Relaxed surfaces of Sn2Sr5O9 (P42/mnm)

Miller indices refer to the conventional cell with roughly a = 5.7 Å, c = 30.1 Å. A slab's termination, or an adsorbate's site, needn't be the most stable one. Unless it was free, the lattice is the bulk crystal's, which may come from another functional.

A (001) slab (36 O, 8 Sn and 20 Sr atoms), relaxed in r2SCAN with the first 41 atoms held:
64
Lattice="5.7357 0 0 0 5.7357 0 0 0 43.1018" pbc="T T F"
O 2.868 0 12.065
Sn 4.301 1.435 12.077
O 0 2.868 12.065
Sn 1.435 4.301 12.077
O 0 0 12.391
Sr 1.492 1.492 13.917
Sr 4.244 4.244 13.917
O 4.094 1.642 14.116
O 1.642 4.094 14.116
O 1.226 1.226 16.305
O 4.51 4.51 16.305
Sr 4.36 1.376 16.504
Sr 1.376 4.36 16.504
O 2.868 2.868 18.03
Sn 1.433 1.433 18.344
Sn 4.303 4.303 18.344
O 2.868 0 18.356
O 0 2.868 18.356
O 0 0 18.682
Sr 4.234 1.502 20.235
Sr 1.502 4.234 20.235
O 1.645 1.645 20.381
O 4.091 4.091 20.381
O 4.503 1.232 22.721
Sr 1.303 1.303 22.721
Sr 4.432 4.432 22.721
O 1.232 4.503 22.721
O 1.645 1.645 25.062
O 4.091 4.091 25.062
Sr 4.234 1.502 25.207
Sr 1.502 4.234 25.207
O 0 0 26.761
O 2.868 0 27.086
Sn 1.433 1.433 27.098
O 0 2.868 27.086
Sn 4.303 4.303 27.098
O 2.868 2.868 27.412
Sr 4.36 1.376 28.938
Sr 1.376 4.36 28.938
O 1.226 1.226 29.137
O 4.51 4.51 29.137
Sr 4.128 1.607 7.739
Sr 1.607 4.128 7.739
O 1.695 1.695 7.838
O 4.041 4.041 7.838
O 4.497 1.239 10.027
O 1.239 4.497 10.027
Sr 1.369 1.369 10.209
Sr 4.367 4.367 10.209
O 2.868 2.868 11.764
O 4.087 1.649 31.331
O 1.649 4.087 31.331
Sr 1.493 1.493 31.517
Sr 4.242 4.242 31.517
O 0 0 33.037
O 2.868 0 33.369
Sn 4.297 1.438 33.38
O 0 2.868 33.369
Sn 1.438 4.297 33.38
O 2.868 2.868 33.725
Sr 1.327 1.327 35.198
Sr 4.409 4.409 35.198
O 4.548 1.187 35.393
O 1.187 4.548 35.393

A (001) slab (36 O, 8 Sn and 20 Sr atoms), relaxed in r2SCAN:
64
Lattice="5.7357 0 0 0 5.7357 0 0 0 43.2531" pbc="T T F"
O 1.179 1.179 7.728
O 4.556 4.556 7.728
Sr 4.407 1.329 7.928
Sr 1.329 4.407 7.928
O 2.868 2.868 9.376
Sn 1.438 1.438 9.736
Sn 4.298 4.298 9.736
O 2.868 0 9.759
O 0 2.868 9.759
O 0 0 10.113
Sr 4.235 1.501 11.642
Sr 1.501 4.235 11.642
O 1.661 1.661 11.775
O 4.075 4.075 11.775
O 4.505 1.231 14.119
Sr 1.305 1.305 14.115
Sr 4.43 4.43 14.115
O 1.231 4.505 14.119
O 1.646 1.646 16.456
O 4.09 4.09 16.456
Sr 4.235 1.501 16.603
Sr 1.501 4.235 16.603
O 0 0 18.156
O 2.868 0 18.481
Sn 1.433 1.433 18.493
O 0 2.868 18.481
Sn 4.302 4.302 18.493
O 2.868 2.868 18.808
Sr 4.36 1.376 20.333
Sr 1.376 4.36 20.333
O 1.226 1.226 20.532
O 4.51 4.51 20.532
O 4.094 1.642 22.721
O 1.642 4.094 22.721
Sr 1.492 1.492 22.92
Sr 4.243 4.243 22.92
O 0 0 24.445
O 2.868 0 24.772
Sn 4.301 1.435 24.76
O 0 2.868 24.772
Sn 1.435 4.301 24.76
O 2.868 2.868 25.098
Sr 1.367 1.367 26.65
Sr 4.369 4.369 26.65
O 4.514 1.222 26.797
O 1.222 4.514 26.797
O 1.637 1.637 29.134
Sr 4.173 1.563 29.138
O 4.099 4.099 29.134
Sr 1.563 4.173 29.138
O 4.529 1.207 31.478
O 1.207 4.529 31.478
Sr 1.367 1.367 31.612
Sr 4.369 4.369 31.612
O 2.868 2.868 33.14
O 2.868 0 33.495
Sn 4.306 1.43 33.517
O 0 2.868 33.495
Sn 1.43 4.306 33.517
O 0 0 33.877
Sr 1.539 1.539 35.325
Sr 4.197 4.197 35.325
O 4.047 1.688 35.525
O 1.688 4.047 35.525

A (110) slab (108 O, 24 Sn and 60 Sr atoms), relaxed in r2SCAN with the first 64 atoms held:
192
Lattice="8.1116 0 0 0 30.0423 0 0 0 25.838" pbc="T T F"
O 4.056 2.341 11.756
O 0 6.416 11.76
O 4.056 15.021 11.77
O 0 23.626 11.76
O 4.056 27.702 11.756
Sr 0 0 11.87
Sr 4.056 8.804 11.972
Sr 0 12.535 11.958
Sr 0 17.507 11.958
Sr 4.056 21.238 11.972
Sn 0 4.377 12.053
O 2.028 4.365 12.054
Sn 4.056 4.377 12.056
O 6.084 4.365 12.054
Sr 0 8.804 12.137
O 2.028 10.656 12.054
O 6.084 10.656 12.054
O 2.028 19.386 12.054
O 6.084 19.386 12.054
Sr 0 21.238 12.137
Sn 0 25.666 12.053
O 2.028 25.677 12.054
Sn 4.056 25.666 12.056
O 6.084 25.677 12.054
Sr 4.056 0 12.239
Sr 4.056 12.535 12.151
Sr 4.056 17.507 12.151
O 4.056 6.416 12.349
O 0 15.021 12.339
O 4.056 23.626 12.349
O 0 2.341 12.353
O 0 27.702 12.353
O 2.313 0 14.082
O 5.799 0 14.082
Sr 1.932 2.486 14.082
Sr 6.18 2.486 14.082
O 4.056 4.039 14.082
O 0 4.691 14.082
Sr 2.11 6.217 14.082
Sr 6.001 6.217 14.082
O 1.734 8.605 14.082
O 6.378 8.605 14.082
O 4.056 10.33 14.082
Sn 2.027 10.644 14.082
Sn 6.085 10.644 14.082
O 0 10.982 14.082
O 2.326 12.681 14.082
O 5.785 12.681 14.082
Sr 1.843 15.021 14.082
Sr 6.268 15.021 14.082
O 2.326 17.362 14.082
O 5.785 17.362 14.082
O 0 19.061 14.082
Sn 2.027 19.398 14.082
Sn 6.085 19.398 14.082
O 4.056 19.712 14.082
O 1.734 21.437 14.082
O 6.378 21.437 14.082
Sr 2.11 23.826 14.082
Sr 6.001 23.826 14.082
O 0 25.351 14.082
O 4.056 26.003 14.082
Sr 1.932 27.556 14.082
Sr 6.18 27.556 14.082
O 2.033 10.646 7.913
O 6.079 10.646 7.913
O 2.033 19.396 7.913
O 6.079 19.396 7.913
O 0 2.338 8.008
Sn 0 4.343 8.024
O 2.028 4.378 8.027
Sn 4.056 4.44 8.026
O 6.083 4.378 8.027
O 4.056 6.445 7.968
O 4.056 23.598 7.968
Sn 4.056 25.603 8.026
Sn 0 25.7 8.024
O 2.028 25.664 8.027
O 6.083 25.664 8.027
O 0 27.704 8.008
Sr 0 0 8.228
O 0 6.384 8.247
Sr 0 8.796 8.161
Sr 4.056 8.782 8.159
Sr 0 21.247 8.161
Sr 4.056 21.26 8.159
O 0 23.659 8.247
O 4.056 2.395 8.272
Sr 0 12.637 8.293
Sr 4.056 12.58 8.274
Sr 0 17.405 8.293
Sr 4.056 17.462 8.274
O 4.056 27.647 8.272
Sr 4.056 0 8.478
O 4.056 15.021 8.513
O 0 15.021 8.601
O 1.899 0 9.902
O 6.213 0 9.902
Sr 2.088 2.57 9.943
Sr 6.023 2.57 9.943
Sr 2.088 27.472 9.943
Sr 6.023 27.472 9.943
O 4.056 4.622 10.049
Sr 1.959 6.174 9.964
Sr 6.153 6.174 9.964
O 2.208 8.577 9.962
O 5.903 8.577 9.962
O 0 10.447 10.05
Sn 2.03 10.619 9.975
Sn 6.081 10.619 9.975
O 1.865 12.66 9.998
O 6.246 12.66 9.998
O 1.865 17.383 9.998
O 6.246 17.383 9.998
Sn 2.03 19.423 9.975
Sn 6.081 19.423 9.975
O 0 19.595 10.05
O 2.208 21.466 9.962
O 5.903 21.466 9.962
Sr 1.959 23.869 9.964
Sr 6.153 23.869 9.964
O 4.056 25.42 10.049
O 0 4.14 10.05
O 4.056 10.829 10.065
Sr 2.114 15.021 10.085
Sr 5.998 15.021 10.085
O 4.056 19.213 10.065
O 0 25.902 10.05
O 0 2.371 15.902
O 4.056 6.435 15.938
O 4.056 23.607 15.938
O 0 27.671 15.902
Sr 0 0 15.991
Sr 4.056 0 16.006
O 2.027 4.373 16.072
O 6.085 4.373 16.072
Sr 0 8.829 16.133
O 2.022 10.646 16.096
O 6.09 10.646 16.096
Sr 4.056 12.489 16.145
O 0 15.021 16.105
Sr 4.056 17.553 16.145
O 2.022 19.396 16.096
O 6.09 19.396 16.096
Sr 0 21.214 16.133
O 2.027 25.67 16.072
O 6.085 25.67 16.072
Sn 0 4.42 16.154
Sn 4.056 4.379 16.163
Sr 4.056 8.859 16.223
Sr 4.056 21.184 16.223
Sn 0 25.622 16.154
Sn 4.056 25.663 16.163
Sr 0 12.427 16.269
Sr 0 17.615 16.269
O 4.056 2.358 16.421
O 0 6.437 16.441
O 4.056 15.021 16.433
O 0 23.606 16.441
O 4.056 27.685 16.421
O 1.918 0 17.517
O 6.194 0 17.517
Sr 1.974 2.391 17.832
Sr 6.138 2.391 17.832
Sr 2.038 15.021 17.82
Sr 6.073 15.021 17.82
Sr 1.974 27.651 17.832
Sr 6.138 27.651 17.832
Sr 2.047 6.235 17.973
Sr 6.065 6.235 17.973
O 2.109 8.605 17.986
O 6.003 8.605 17.986
O 1.958 12.656 17.977
O 6.154 12.656 17.977
O 1.958 17.387 17.977
O 6.154 17.387 17.977
O 2.109 21.438 17.986
O 6.003 21.438 17.986
Sr 2.047 23.808 17.973
Sr 6.065 23.808 17.973
Sn 2.031 10.629 18.12
Sn 6.08 10.629 18.12
Sn 2.031 19.413 18.12
Sn 6.08 19.413 18.12
O 0 4.113 18.199
O 4.056 4.646 18.21
O 0 10.56 18.163
O 4.056 10.722 18.152
O 4.056 19.32 18.152
O 0 19.482 18.163
O 4.056 25.396 18.21
O 0 25.929 18.199

A (111) slab (108 O, 24 Sn and 60 Sr atoms), relaxed in r2SCAN with the first 73 atoms held:
192
Lattice="8.1116 0 0 4.0558 30.3149 0 0 0 27.7611" pbc="T T F"
Sr 4.056 16.549 11.719
Sr 2.124 1.378 11.815
Sr 5.988 1.378 11.815
O 4.056 14.034 11.764
Sr 8.112 16.523 11.91
O 8.112 2.918 12.022
O 4.056 3.564 12.11
O 6.084 18.398 12.066
O 10.139 18.398 12.066
Sr 8.112 20.244 12.232
Sr 1.946 5.076 12.314
Sr 6.166 5.076 12.314
O 4.056 22.639 12.342
Sr 4.056 20.222 12.395
O 2.322 7.443 12.633
O 5.789 7.443 12.633
O 8.112 9.152 12.864
Sn 2.029 9.464 12.906
Sn 6.082 9.464 12.906
O 8.112 22.561 12.925
Sn 4.056 24.621 12.905
O 6.084 24.633 12.908
Sn 8.112 24.621 12.907
O 10.139 24.633 12.908
O 8.112 26.679 12.883
O 4.056 9.798 12.951
O 1.729 11.481 13.179
O 6.382 11.481 13.179
Sr 4.056 28.983 13.309
O 4.056 1.003 13.509
Sr 2.212 13.801 13.492
Sr 5.899 13.801 13.492
O 4.056 26.599 13.474
Sr 8.112 28.934 13.675
O 6.382 16.12 13.805
O 9.841 16.12 13.805
O 4.056 17.804 14.032
O 8.112 0.923 14.101
O 2.028 2.969 14.076
Sn 4.056 2.981 14.078
O 6.084 2.969 14.076
Sn 8.112 2.981 14.076
O 8.112 5.041 14.058
Sn 6.082 18.138 14.077
Sn 10.141 18.138 14.077
O 8.112 18.45 14.119
O 5.789 20.159 14.35
O 10.434 20.159 14.35
O 4.056 4.962 14.642
Sr 4.056 7.38 14.588
Sr 6.166 22.526 14.67
Sr 10.057 22.526 14.67
Sr 8.112 7.358 14.751
O 2.028 9.204 14.917
O 6.084 9.204 14.917
O 4.056 24.038 14.874
O 8.112 24.684 14.961
Sr 8.112 11.079 15.073
O 4.056 13.568 15.219
Sr 5.988 26.223 15.169
Sr 10.236 26.223 15.169
Sr 4.056 11.053 15.264
O 6.369 28.687 15.501
O 9.855 28.687 15.501
Sr 8.112 16.006 15.739
Sr 1.932 0.836 15.834
Sr 6.18 0.836 15.834
O 8.112 13.491 15.784
Sr 4.056 15.98 15.929
O 4.056 2.375 16.042
O 8.112 3.021 16.129
O 6.084 17.855 16.085
O 10.139 17.855 16.085
Sr 8.112 17.225 7.876
Sr 4.056 17.388 8.036
O 6.009 19.016 7.956
O 10.214 19.016 7.956
O 8.112 4.126 8.067
O 8.112 15.039 8.141
Sr 1.817 5.613 8.538
Sr 6.295 5.613 8.538
Sr 8.112 20.819 8.48
Sr 4.056 20.853 8.469
O 8.112 23.111 8.554
O 1.94 7.957 8.819
O 6.172 7.957 8.819
O 4.056 9.876 8.836
Sn 2.022 9.983 8.922
Sn 6.089 9.983 8.922
O 8.112 10.076 8.906
O 4.056 23.143 8.887
O 6.086 25.122 8.931
Sn 8.112 25.079 8.903
O 10.137 25.122 8.931
Sn 4.056 25.18 8.919
O 4.056 27.151 9.12
O 2.115 11.948 9.332
O 5.996 11.948 9.332
O 8.112 27.055 9.413
O 4.056 5.363 9.536
Sr 6.384 14.261 9.515
Sr 9.839 14.261 9.515
O 2.38 16.697 9.689
O 5.732 16.697 9.689
Sr 4.056 29.393 9.734
O 8.112 1.334 9.898
Sn 8.112 3.327 9.912
O 8.112 18.421 10.021
Sn 6.085 18.704 10.03
Sn 10.138 18.704 10.03
Sr 8.112 29.347 9.957
O 4.056 1.398 10.118
Sn 4.056 3.408 10.098
O 2.058 3.553 10.137
O 6.053 3.553 10.137
O 4.056 18.998 10.09
O 6.327 20.729 10.277
O 9.897 20.729 10.277
O 8.112 5.509 10.507
Sr 4.056 7.918 10.52
Sr 8.112 7.975 10.581
Sr 6.021 23.116 10.628
Sr 10.202 23.116 10.628
O 2.044 9.718 10.924
O 6.068 9.718 10.924
O 8.112 24.627 10.886
Sr 4.056 11.609 10.99
O 4.056 25.126 10.955
Sr 6.151 26.662 11.082
Sr 10.072 26.662 11.082
Sr 8.112 11.567 11.161
O 8.112 14.125 11.289
O 5.987 29.18 11.412
O 10.236 29.18 11.412
Sr 2.014 4.489 16.352
Sr 6.097 4.489 16.352
Sr 4.056 19.635 16.382
Sr 8.112 19.595 16.466
O 8.112 22.071 16.492
O 1.793 6.89 16.699
O 6.319 6.89 16.699
O 4.056 8.635 16.882
O 6.084 24.095 16.875
O 10.139 24.095 16.875
Sn 2.026 8.913 16.951
Sn 6.086 8.913 16.951
O 8.112 9.191 16.967
O 4.056 21.995 16.976
Sn 4.056 24.027 16.962
Sn 8.112 24.084 16.975
O 4.056 26.089 16.957
O 2.372 10.918 17.297
O 5.74 10.918 17.297
Sr 4.056 28.43 17.314
Sr 6.388 13.353 17.523
Sr 9.835 13.353 17.523
O 8.112 26.077 17.465
Sr 8.112 28.462 17.485
O 8.112 0.488 17.567
O 2.15 15.646 17.671
O 5.961 15.646 17.671
O 2.053 2.34 18.017
O 6.058 2.34 18.017
Sn 4.056 2.514 18.056
O 4.056 4.504 18.083
O 8.112 17.508 18.101
Sn 6.081 17.604 18.085
Sn 10.142 17.604 18.085
O 4.056 17.75 18.181
O 6.182 19.647 18.206
O 10.041 19.647 18.206
Sn 8.112 2.567 18.271
O 8.112 4.568 18.327
Sr 4.056 6.791 18.495
Sr 8.112 6.831 18.507
Sr 6.115 21.974 18.506
Sr 10.109 21.974 18.506
O 4.056 0.565 18.638
O 5.965 28.195 18.845
O 10.258 28.195 18.845
Sr 4.056 10.239 18.943
O 8.112 12.567 18.913
Sr 6.028 25.8 18.883
Sr 10.195 25.8 18.883
O 2.112 8.598 19.027
O 5.999 8.598 19.027
O 8.112 23.586 18.971
O 4.056 24.08 19.025
Sr 8.112 10.381 19.121
Sr 1.814 0.197 19.515
Sr 6.298 0.197 19.515
O 8.112 1.677 20.078
